Relaxed structures: Im-3m Na(111) on Fm-3m Fe3Si(111)

3 cells of Na(111) on 7 of Fe3Si(111), with [1-21] along [2-31]; the film is strained by +2.4% and +2.4% in the plane and −1.2% along its normal. The learned potential PET-MAD placed the film on the substrate, for up to three pairs of terminations. DFT then relaxed up to 6 Å on each side of the interface, with the rest of the substrate held and the rest of the film rigid, and the same atoms of each slab alone.

The interface (Fe84Na30Si28), relaxed in r2SCAN+rVV10:
142
Lattice="-1.9829 10.3035 0 -7.9316 -6.869 0 0 0 38.4" pbc="T T F"
Fe -7.932 -2.29 7.148
Fe -3.966 -2.29 7.148
Fe -5.949 1.145 7.148
Fe -1.983 1.145 7.148
Fe -7.932 4.579 7.148
Fe -3.966 4.579 7.148
Fe -1.983 8.014 7.148
Fe -7.932 -4.579 7.957
Fe -5.949 -1.145 7.957
Fe -1.983 -1.145 7.957
Fe -7.932 2.29 7.957
Fe -3.966 2.29 7.957
Fe -5.949 5.724 7.957
Fe -1.983 5.724 7.957
Fe -5.949 -3.435 8.767
Fe -7.932 0 8.767
Fe -3.966 0 8.767
Fe 0 0 8.767
Fe -5.949 3.434 8.767
Fe -1.983 3.435 8.767
Fe -3.966 6.869 8.767
Si -7.932 -2.29 9.576
Si -3.966 -2.29 9.576
Si -5.949 1.145 9.576
Si -1.983 1.145 9.576
Si -7.932 4.579 9.576
Si -3.966 4.579 9.576
Si -1.983 8.014 9.576
Fe -7.932 -4.579 10.386
Fe -5.949 -1.145 10.386
Fe -1.983 -1.145 10.386
Fe -7.932 2.29 10.386
Fe -3.966 2.29 10.386
Fe -5.949 5.724 10.386
Fe -1.983 5.724 10.386
Fe -5.949 -3.435 11.195
Fe -7.932 0 11.195
Fe -3.966 0 11.195
Fe 0 0 11.195
Fe -5.949 3.434 11.195
Fe -1.983 3.435 11.195
Fe -3.966 6.869 11.195
Fe -7.932 -2.29 12.005
Fe -3.966 -2.29 12.005
Fe -5.949 1.145 12.005
Fe -1.983 1.145 12.005
Fe -7.932 4.579 12.005
Fe -3.966 4.579 12.005
Fe -1.983 8.014 12.005
Si -7.932 -4.579 12.814
Si -5.949 -1.145 12.814
Si -1.983 -1.145 12.814
Si -7.932 2.29 12.814
Si -3.966 2.29 12.814
Si -5.949 5.724 12.814
Si -1.983 5.724 12.814
Fe -5.949 -3.435 13.624
Fe -7.932 0 13.624
Fe -3.966 0 13.624
Fe 0 0 13.624
Fe -5.949 3.434 13.624
Fe -1.983 3.435 13.624
Fe -3.966 6.869 13.624
Fe -7.93 -2.288 14.407
Fe -3.965 -2.288 14.41
Fe -5.946 1.146 14.414
Fe -1.982 1.147 14.406
Fe -7.929 4.581 14.405
Fe -3.964 4.58 14.409
Fe -1.98 8.016 14.409
Fe -7.926 -4.578 15.262
Fe -5.944 -1.142 15.264
Fe -1.979 -1.143 15.263
Fe -7.925 2.292 15.262
Fe -3.962 2.291 15.265
Fe -5.942 5.726 15.264
Fe -1.978 5.726 15.263
Si -5.941 -3.432 16.117
Si -7.925 0.002 16.119
Si -3.962 0 16.12
Si -9.908 3.432 16.118
Si -5.941 3.432 16.12
Si -1.978 3.435 16.117
Si -3.959 6.869 16.122
Fe -7.924 -2.288 16.776
Fe -3.956 -2.29 16.784
Fe -5.94 1.145 16.796
Fe -1.976 1.144 16.773
Fe -7.922 4.58 16.772
Fe -3.958 4.581 16.783
Fe -1.976 8.014 16.783
Fe -7.918 -4.58 17.736
Fe -5.933 -1.144 17.74
Fe -1.972 -1.149 17.739
Fe -7.917 2.287 17.738
Fe -3.955 2.288 17.741
Fe -5.932 5.723 17.74
Fe -1.97 5.727 17.74
Fe -5.932 -3.434 18.566
Fe -7.917 0.001 18.572
Fe -3.952 0 18.572
Fe -9.905 3.432 18.566
Fe -5.936 3.436 18.575
Fe -1.97 3.44 18.563
Fe -3.952 6.869 18.59
Si -7.918 -2.3 19.074
Si -3.951 -2.296 19.092
Si -5.937 1.147 19.118
Si -1.963 1.157 19.07
Si -7.934 4.584 19.067
Si -3.95 4.585 19.09
Si -1.978 8.014 19.089
Na -5.929 -1.2 20.953
Na -2.009 -1.04 21.001
Na -7.984 2.324 20.95
Na -3.902 2.322 20.956
Na -6.007 5.635 21.01
Na -1.871 5.716 21.014
Na -7.923 -4.573 21.064
Na -5.985 1.185 23.446
Na -4.006 6.901 23.464
Na -5.624 -2.602 24.299
Na -9.456 2.765 24.282
Na -2.939 3.412 24.303
Na -8.662 -0.833 25.357
Na -2.928 -0.085 25.361
Na -6.431 4.497 25.361
Na -8.01 -4.524 26.71
Na -6.027 1.2 26.71
Na -4.044 6.924 26.71
Na -5.367 -2.235 27.923
Na -9.333 2.344 27.923
Na -3.384 3.489 27.923
Na -8.676 -1.094 29.255
Na -2.727 0.051 29.255
Na -6.693 4.63 29.255
Na -8.018 -4.532 30.214
Na -6.035 1.192 30.214
Na -4.052 6.916 30.214
Na -5.376 -2.252 31.316
Na -9.341 2.328 31.316
Na -3.393 3.473 31.316

The strained slab of Im-3m Na(111) alone (Na30), relaxed in r2SCAN+rVV10:
30
Lattice="-1.9829 10.3035 0 -7.9316 -6.869 0 0 0 24" pbc="T T F"
Na -5.361 -2.223 6.839
Na -9.326 2.363 6.833
Na -3.387 3.517 6.838
Na -8.673 -1.071 8.031
Na -2.729 0.078 8.023
Na -6.694 4.652 8.04
Na -8.016 -4.507 8.915
Na -6.031 1.217 8.92
Na -4.048 6.945 8.916
Na -5.37 -2.22 10.267
Na -9.335 2.359 10.269
Na -3.385 3.505 10.266
Na -8.673 -1.077 11.536
Na -2.723 0.066 11.533
Na -6.69 4.645 11.54
Na -8.009 -4.512 12.56
Na -6.027 1.213 12.56
Na -4.044 6.937 12.56
Na -5.367 -2.223 13.774
Na -9.333 2.357 13.774
Na -3.384 3.501 13.774
Na -8.675 -1.081 15.106
Na -2.727 0.064 15.106
Na -6.692 4.643 15.106
Na -8.018 -4.519 16.064
Na -6.035 1.205 16.064
Na -4.052 6.929 16.064
Na -5.375 -2.239 17.167
Na -9.341 2.341 17.167
Na -3.392 3.486 17.167

The interface (Fe84Na30Si28), relaxed in r2SCAN+rVV10:
142
Lattice="-1.9829 10.3035 0 -7.9316 -6.869 0 0 0 38.4" pbc="T T F"
Si -7.932 -2.29 7.297
Si -3.966 -2.29 7.297
Si -5.949 1.145 7.297
Si -1.983 1.145 7.297
Si -7.932 4.579 7.297
Si -3.966 4.579 7.297
Si -1.983 8.014 7.297
Fe -7.932 -4.579 8.107
Fe -5.949 -1.145 8.107
Fe -1.983 -1.145 8.107
Fe -7.932 2.29 8.107
Fe -3.966 2.29 8.107
Fe -5.949 5.724 8.107
Fe -1.983 5.724 8.107
Fe -5.949 -3.435 8.916
Fe -7.932 0 8.916
Fe -3.966 0 8.916
Fe 0 0 8.916
Fe -5.949 3.434 8.916
Fe -1.983 3.435 8.916
Fe -3.966 6.869 8.916
Fe -7.932 -2.29 9.726
Fe -3.966 -2.29 9.726
Fe -5.949 1.145 9.726
Fe -1.983 1.145 9.726
Fe -7.932 4.579 9.726
Fe -3.966 4.579 9.726
Fe -1.983 8.014 9.726
Si -7.932 -4.579 10.535
Si -5.949 -1.145 10.535
Si -1.983 -1.145 10.535
Si -7.932 2.29 10.535
Si -3.966 2.29 10.535
Si -5.949 5.724 10.535
Si -1.983 5.724 10.535
Fe -5.949 -3.435 11.345
Fe -7.932 0 11.345
Fe -3.966 0 11.345
Fe 0 0 11.345
Fe -5.949 3.434 11.345
Fe -1.983 3.435 11.345
Fe -3.966 6.869 11.345
Fe -7.932 -2.29 12.154
Fe -3.966 -2.29 12.154
Fe -5.949 1.145 12.154
Fe -1.983 1.145 12.154
Fe -7.932 4.579 12.154
Fe -3.966 4.579 12.154
Fe -1.983 8.014 12.154
Fe -7.932 -4.579 12.964
Fe -5.949 -1.145 12.964
Fe -1.983 -1.145 12.964
Fe -7.932 2.29 12.964
Fe -3.966 2.29 12.964
Fe -5.949 5.724 12.964
Fe -1.983 5.724 12.964
Si -5.949 -3.435 13.773
Si -7.932 0 13.773
Si -3.966 0 13.773
Si 0 0 13.773
Si -5.949 3.434 13.773
Si -1.983 3.435 13.773
Si -3.966 6.869 13.773
Fe -7.926 -2.295 14.575
Fe -3.958 -2.291 14.577
Fe -5.943 1.143 14.574
Fe -1.977 1.145 14.577
Fe -7.926 4.579 14.568
Fe -3.963 4.58 14.575
Fe -1.973 8.014 14.572
Fe -7.921 -4.585 15.403
Fe -5.941 -1.149 15.392
Fe -1.968 -1.147 15.395
Fe -7.921 2.291 15.397
Fe -3.959 2.292 15.396
Fe -5.944 5.724 15.401
Fe -1.974 5.723 15.397
Fe -5.935 -3.435 16.216
Fe -7.918 -0.003 16.205
Fe -3.954 -0.001 16.179
Fe -9.901 3.436 16.221
Fe -5.941 3.433 16.215
Fe -1.973 3.435 16.208
Fe -3.955 6.869 16.206
Si -7.917 4.58 16.946
Si -7.903 -2.313 16.962
Si -3.955 -2.289 16.966
Si -5.933 1.141 16.961
Si -1.969 1.139 16.964
Si -3.978 4.574 16.962
Si -1.955 8.03 16.954
Fe -5.918 -1.142 17.945
Fe -7.899 -4.649 17.969
Fe -1.977 -1.139 17.952
Fe -7.874 2.327 17.95
Fe -3.962 2.262 17.962
Fe -5.999 5.744 17.965
Fe -1.965 5.721 17.994
Fe -3.953 -0.017 18.547
Fe -5.994 -3.389 18.618
Fe -7.827 0.067 18.561
Fe -1.959 3.316 18.556
Fe -5.892 3.463 18.615
Fe -4.048 6.91 18.557
Fe -1.968 10.216 18.63
Fe -8.096 -2.185 19.324
Fe -3.787 4.667 19.314
Fe -3.993 -2.222 19.425
Fe -5.829 1.15 19.422
Fe -2.017 1.051 19.419
Fe -7.926 4.59 19.358
Fe -1.979 7.791 19.357
Na -8.002 -4.494 21.121
Na -7.944 2.201 21.115
Na -5.827 5.728 21.124
Na -6.163 -1.362 21.294
Na -1.693 -1.23 21.32
Na -4.005 2.592 21.293
Na -1.985 5.699 21.68
Na -3.979 0.009 23.202
Na -7.94 4.583 23.358
Na -7.391 0.882 24.25
Na -1.5 2.496 24.259
Na -5.044 6.932 24.254
Na -6.495 -2.402 25.277
Na -4.806 3.396 25.277
Na -2.619 9.321 25.284
Na -3.984 0.004 26.583
Na -7.95 4.584 26.583
Na -2.002 5.729 26.583
Na -7.291 1.149 27.797
Na -1.342 2.294 27.797
Na -5.308 6.873 27.797
Na -6.633 -2.289 29.129
Na -4.65 3.435 29.129
Na -2.667 9.159 29.129
Na -3.993 -0.003 30.087
Na -7.959 4.576 30.087
Na -2.01 5.721 30.087
Na -7.299 1.133 31.19
Na -1.35 2.277 31.19
Na -5.316 6.857 31.19

The interface (Fe84Na30Si28), relaxed in r2SCAN+rVV10:
142
Lattice="-1.9829 10.3035 0 -7.9316 -6.869 0 0 0 38.4" pbc="T T F"
Fe -5.949 -3.435 7.237
Fe -7.932 0 7.237
Fe -3.966 0 7.237
Fe 0 0 7.237
Fe -5.949 3.434 7.237
Fe -1.983 3.435 7.237
Fe -3.966 6.869 7.237
Si -7.932 -2.29 8.046
Si -3.966 -2.29 8.046
Si -5.949 1.145 8.046
Si -1.983 1.145 8.046
Si -7.932 4.579 8.046
Si -3.966 4.579 8.046
Si -1.983 8.014 8.046
Fe -7.932 -4.579 8.856
Fe -5.949 -1.145 8.856
Fe -1.983 -1.145 8.856
Fe -7.932 2.29 8.856
Fe -3.966 2.29 8.856
Fe -5.949 5.724 8.856
Fe -1.983 5.724 8.856
Fe -5.949 -3.435 9.665
Fe -7.932 0 9.665
Fe -3.966 0 9.665
Fe 0 0 9.665
Fe -5.949 3.434 9.665
Fe -1.983 3.435 9.665
Fe -3.966 6.869 9.665
Fe -7.932 -2.29 10.475
Fe -3.966 -2.29 10.475
Fe -5.949 1.145 10.475
Fe -1.983 1.145 10.475
Fe -7.932 4.579 10.475
Fe -3.966 4.579 10.475
Fe -1.983 8.014 10.475
Si -7.932 -4.579 11.284
Si -5.949 -1.145 11.284
Si -1.983 -1.145 11.284
Si -7.932 2.29 11.284
Si -3.966 2.29 11.284
Si -5.949 5.724 11.284
Si -1.983 5.724 11.284
Fe -5.949 -3.435 12.094
Fe -7.932 0 12.094
Fe -3.966 0 12.094
Fe 0 0 12.094
Fe -5.949 3.434 12.094
Fe -1.983 3.435 12.094
Fe -3.966 6.869 12.094
Fe -7.932 -2.29 12.903
Fe -3.966 -2.29 12.903
Fe -5.949 1.145 12.903
Fe -1.983 1.145 12.903
Fe -7.932 4.579 12.903
Fe -3.966 4.579 12.903
Fe -1.983 8.014 12.903
Fe -7.932 -4.579 13.713
Fe -5.949 -1.145 13.713
Fe -1.983 -1.145 13.713
Fe -7.932 2.29 13.713
Fe -3.966 2.29 13.713
Fe -5.949 5.724 13.713
Fe -1.983 5.724 13.713
Si -5.942 -3.434 14.514
Si -7.926 0 14.518
Si -3.96 -0.004 14.515
Si -9.905 3.431 14.516
Si -5.939 3.433 14.518
Si -1.978 3.431 14.517
Si -3.958 6.867 14.537
Fe -7.923 -2.289 15.331
Fe -3.952 -2.293 15.342
Fe -5.934 1.143 15.338
Fe -1.968 1.136 15.332
Fe -7.912 4.581 15.332
Fe -3.951 4.578 15.341
Fe -1.97 8.014 15.342
Fe -7.915 -4.58 16.11
Fe -1.968 -1.152 16.128
Fe -5.938 -1.146 16.112
Fe -7.913 2.294 16.114
Fe -3.946 2.285 16.114
Fe -5.925 5.724 16.127
Fe -1.97 5.728 16.128
Fe -5.93 -3.435 16.942
Fe -9.896 3.435 16.946
Fe -1.963 3.433 16.946
Fe -7.915 0.008 16.954
Fe -3.953 -0.007 16.95
Fe -5.923 3.433 16.955
Fe -3.948 6.87 17.009
Si -7.92 -2.29 17.774
Si -3.959 -2.296 17.799
Si -5.928 1.145 17.794
Si -1.959 1.137 17.774
Si -7.906 4.587 17.775
Si -3.933 4.573 17.801
Si -1.962 8.027 17.804
Fe -7.912 -4.582 18.562
Fe -5.956 -1.157 18.563
Fe -1.981 -1.147 18.6
Fe -7.91 2.313 18.565
Fe -3.928 2.274 18.565
Fe -5.92 5.709 18.596
Fe -1.957 5.734 18.596
Fe -5.941 -3.444 19.223
Fe -7.898 0.045 19.24
Fe -4.004 -0.007 19.232
Fe -5.899 3.394 19.242
Fe -1.95 3.423 19.229
Fe -9.894 3.45 19.229
Fe -3.946 6.865 19.322
Na -7.919 -2.186 21.07
Na -2.056 1.064 21.064
Na -7.815 4.55 21.074
Na -4.154 -2.243 21.189
Na -3.869 4.364 21.212
Na -1.829 8.177 21.217
Na -5.935 1.144 21.355
Na -7.989 -4.596 23.319
Na -4.002 6.854 23.339
Na -8.485 -0.888 24.27
Na -2.982 -0.023 24.265
Na -6.486 4.269 24.269
Na -5.349 -2.505 25.272
Na -9.444 2.401 25.278
Na -3.158 3.468 25.292
Na -7.965 -4.601 26.596
Na -5.982 1.123 26.596
Na -3.999 6.848 26.596
Na -8.625 -1.165 27.81
Na -2.676 -0.02 27.81
Na -6.642 4.559 27.81
Na -5.317 -2.307 29.142
Na -9.282 2.273 29.142
Na -3.334 3.417 29.142
Na -7.956 -4.593 30.1
Na -5.974 1.131 30.1
Na -3.991 6.855 30.1
Na -8.608 -1.159 31.203
Na -2.66 -0.014 31.203
Na -6.625 4.565 31.203
